Relaxed structures: GaAs0.125Sb0.875/Al0.4375Ga0.5625As0.25Sb0.75 on AlAs0.25Sb0.75(001)

Each layer is strained to the substrate's lattice, and an alloy is one quasirandom cell.

Bulk Al0.4375Ga0.5625As0.25Sb0.75, strained in its (001) plane (7 Al, 4 As, 9 Ga and 12 Sb atoms), relaxed in r2SCAN+rVV10:
32
Lattice="8.5419 0 0 0 8.5419 0 0 0 11.9815" pbc="T T T"
Al 4.247 4.156 0.628
Ga 4.171 0.08 0.713
Al 0.008 4.274 0.718
Al 0.118 0.005 0.803
As 2.162 0.012 2.207
Sb 6.385 0.014 2.22
Sb 2.153 4.262 2.228
Sb 6.378 4.265 2.231
Ga 2.156 6.508 3.645
Al 2.14 2.022 3.658
Al 6.404 2.133 3.81
Ga 6.385 6.42 3.776
Sb 0.061 2.118 5.281
Sb 4.214 2.12 5.287
Sb 0.051 6.43 5.261
Sb 4.219 6.428 5.272
Ga 0.104 0.011 6.842
Al 0.137 4.263 6.837
Ga 4.156 4.278 6.8
Ga 4.167 8.54 6.827
As 2.153 0.011 8.267
Sb 6.391 0.015 8.254
As 2.165 4.26 8.276
Sb 6.383 4.257 8.264
Ga 2.149 6.414 9.586
Al 2.229 2.13 9.652
Ga 6.299 2.115 9.829
Ga 6.398 6.427 9.753
Sb 0.035 2.117 11.19
As 4.211 2.105 11.197
Sb 0.049 6.431 11.188
Sb 4.224 6.421 11.203

A superlattice of the two layers (12 Al, 9 As, 36 Ga and 39 Sb atoms), relaxed in r2SCAN:
96
Lattice="8.5419 0 0 0 8.5419 0 0 0 36.1642" pbc="T T T"
Ga 4.239 4.275 0.744
Ga 0.026 4.261 0.768
Ga 0.1 0.009 0.903
Ga 4.172 8.539 0.886
As 2.153 0.016 2.34
Sb 6.392 0.009 2.326
Sb 2.15 4.265 2.317
Sb 6.387 4.254 2.27
Ga 2.144 6.502 3.736
Ga 2.219 2.053 3.807
Ga 6.404 6.394 3.795
Ga 6.309 2.138 3.868
Sb 0.005 2.124 5.293
As 4.255 2.121 5.282
Sb 0.014 6.418 5.294
Sb 4.261 6.416 5.296
Ga 4.272 0.098 6.744
Ga 4.257 4.169 6.73
Ga 8.539 0.003 6.831
Ga 0.01 4.267 6.815
Sb 2.153 0.02 8.322
Sb 6.387 0.019 8.323
Sb 2.153 4.252 8.319
Sb 6.387 4.256 8.327
Ga 2.153 6.403 9.839
Ga 2.136 2.14 9.87
Ga 6.409 2.122 9.887
Ga 6.389 6.426 9.866
Sb 0.015 2.127 11.411
Sb 4.259 2.125 11.407
Sb 0.016 6.421 11.406
Sb 4.255 6.422 11.408
Ga 4.279 4.272 12.908
Ga 8.536 4.261 12.935
Ga 0.102 0.019 12.991
Ga 4.173 0.004 12.971
As 2.155 0.023 14.426
Sb 6.392 0.018 14.418
Sb 2.155 4.261 14.434
Sb 6.388 4.255 14.482
Ga 2.146 6.513 15.831
Ga 2.22 2.043 15.916
Ga 6.402 6.443 15.946
Ga 6.304 2.096 16.026
Sb 0.025 2.091 17.425
As 4.23 2.078 17.427
Sb 4.238 6.441 17.423
Sb 0.038 6.457 17.414
Al 4.249 4.157 18.811
Ga 4.195 0.074 18.941
Al 0.015 4.277 18.899
Al 0.107 0.001 19.035
As 2.167 0.01 20.413
Sb 2.156 4.261 20.414
Sb 6.382 4.264 20.417
Sb 6.391 0.016 20.459
Ga 2.158 6.502 21.847
Al 2.143 2.026 21.855
Al 6.408 2.145 22.018
Ga 6.388 6.408 21.984
Sb 0.066 2.123 23.481
Sb 4.215 2.125 23.486
Sb 0.054 6.423 23.465
Sb 4.219 6.421 23.475
Ga 0.108 0.011 25.038
Al 0.139 4.262 25.04
Ga 4.154 4.276 25.006
Ga 4.166 8.541 25.023
As 2.153 0.012 26.466
Sb 6.391 0.015 26.452
As 2.164 4.259 26.476
Sb 6.385 4.257 26.463
Ga 2.149 6.412 27.785
Al 2.227 2.133 27.85
Ga 6.298 2.116 28.026
Ga 6.398 6.427 27.95
Sb 0.036 2.123 29.387
As 4.208 2.111 29.393
Sb 0.05 6.426 29.385
Sb 4.223 6.416 29.401
Al 4.246 4.156 30.816
Ga 4.162 0.081 30.88
Al 0.007 4.274 30.905
Al 0.126 0.005 30.967
As 2.158 0.013 32.386
Sb 6.387 0.015 32.355
Sb 2.151 4.26 32.418
Sb 6.377 4.265 32.42
Al 2.137 2.018 33.846
Ga 2.153 6.511 33.831
Ga 6.382 6.448 33.931
Al 6.403 2.104 33.963
Sb 0.031 6.452 35.433
Sb 4.232 6.454 35.44
Sb 0.04 2.087 35.452
Sb 4.228 2.088 35.454
